Relaxed structures: Fm-3m SrTe(100) on F-43m BP(110)

2 cells of SrTe(100) on 3 of BP(110), with [011] along [001]; the film is strained by +1.7% and −4.2% in the plane and +0.6% along its normal. The learned potential PET-MAD placed the film on the substrate, for up to three pairs of terminations. DFT then relaxed up to 6 Å on each side of the interface, with the rest of the substrate held and the rest of the film rigid, and the same atoms of each slab alone.

The interface (42 B, 42 P, 12 Sr and 12 Te atoms), relaxed in r2SCAN+rVV10:
108
Lattice="0 4.527 0 -9.6031 0 0 0 0 53.76" pbc="T T F"
P -6.402 1.087 6.584
P -3.201 1.087 6.584
P 0.001 1.087 6.584
B -8.002 2.029 7.055
B -4.801 2.029 7.055
B -1.599 2.029 7.055
B -6.402 0.004 8.303
B -3.201 0.004 8.303
B 0 0.004 8.303
P -8.002 3.427 8.325
P -4.801 3.427 8.325
P -1.6 3.427 8.325
P -6.401 1.128 9.923
P -3.2 1.128 9.923
P 0.001 1.128 9.923
B -8.002 2.262 9.936
B -4.801 2.262 9.936
B -1.599 2.262 9.936
B -6.402 0 11.529
B -3.201 0 11.529
B 0 0 11.529
P -8.003 3.395 11.529
P -4.802 3.395 11.529
P -1.601 3.395 11.529
P -6.402 1.132 13.13
P -3.201 1.132 13.13
P 0 1.132 13.13
B -8.003 2.264 13.13
B -4.802 2.264 13.13
B -1.601 2.264 13.13
B -6.402 0 14.73
B -3.201 0 14.73
B 0 0 14.73
P -8.003 3.395 14.73
P -4.802 3.395 14.73
P -1.601 3.395 14.73
P -6.402 1.132 16.331
P -3.201 1.132 16.331
P 0 1.132 16.331
B -8.003 2.264 16.331
B -4.802 2.264 16.331
B -1.601 2.264 16.331
B -6.402 0 17.931
B -3.201 0 17.931
B 0 0 17.931
P -8.003 3.395 17.931
P -4.802 3.395 17.931
P -1.601 3.395 17.931
P -6.402 1.132 19.532
P -3.201 1.132 19.532
P 0 1.132 19.532
B -8.003 2.264 19.532
B -4.802 2.264 19.532
B -1.601 2.264 19.532
B -6.402 0 21.132
B -3.201 0 21.132
B 0 0 21.132
P -8.003 3.395 21.132
P -4.802 3.395 21.132
P -1.601 3.395 21.132
P -9.599 1.137 22.73
P -3.206 1.137 22.73
B -7.997 2.268 22.736
B -4.808 2.268 22.736
B -1.601 2.263 22.726
P -6.402 1.131 22.752
P -7.994 3.394 24.347
P -4.81 3.394 24.347
P -1.601 3.397 24.321
B -9.599 4.517 24.316
B -3.207 4.517 24.317
B -6.402 0.009 24.377
P -3.199 1.165 25.918
P -0.003 1.165 25.917
B -8.005 2.261 25.942
B -4.801 2.261 25.943
B -1.601 2.257 25.898
P -6.403 1.141 26.024
B -3.189 4.296 27.183
B -0.012 4.296 27.181
P -1.6 3.316 27.604
P -8.017 3.362 27.603
P -4.788 3.363 27.604
B -6.402 4.47 27.573
Te -6.406 0.661 29.94
Sr -8.93 2.844 30.422
Sr -3.886 2.844 30.426
Te -1.606 0.601 30.659
Sr -6.409 0.59 33.768
Sr -1.607 0.595 33.842
Te -8.765 2.857 33.786
Te -4.051 2.857 33.788
Te -6.409 0.597 37.136
Te -1.607 0.597 37.136
Sr -8.809 2.86 37.136
Sr -4.008 2.86 37.136
Sr -6.409 0.597 40.495
Sr -1.607 0.597 40.495
Te -8.809 2.86 40.495
Te -4.008 2.86 40.495
Te -6.405 0.601 43.81
Te -1.604 0.601 43.81
Sr -8.804 2.864 43.856
Sr -4.002 2.864 43.856
Sr -6.403 0.601 47.079
Sr -1.602 0.601 47.079
Te -8.805 2.865 47.209
Te -4.004 2.865 47.209

The strained slab of Fm-3m SrTe(100) alone (12 Sr and 12 Te atoms), relaxed in r2SCAN+rVV10:
24
Lattice="0 4.527 0 -9.6031 0 0 0 0 30.24" pbc="T T F"
Te -6.408 0.635 6.727
Te -1.607 0.635 6.727
Sr -8.808 2.897 6.857
Sr -4.006 2.897 6.857
Sr -6.41 0.632 10.08
Sr -1.609 0.632 10.08
Te -8.812 2.897 10.125
Te -4.01 2.897 10.125
Te -6.412 0.63 13.44
Te -1.61 0.63 13.44
Sr -8.813 2.894 13.44
Sr -4.011 2.894 13.44
Sr -6.412 0.63 16.799
Sr -1.61 0.63 16.799
Te -8.813 2.894 16.799
Te -4.011 2.894 16.799
Te -6.409 0.635 20.114
Te -1.607 0.635 20.114
Sr -8.807 2.898 20.159
Sr -4.006 2.898 20.159
Sr -6.407 0.634 23.383
Sr -1.605 0.634 23.383
Te -8.809 2.899 23.513
Te -4.007 2.899 23.513
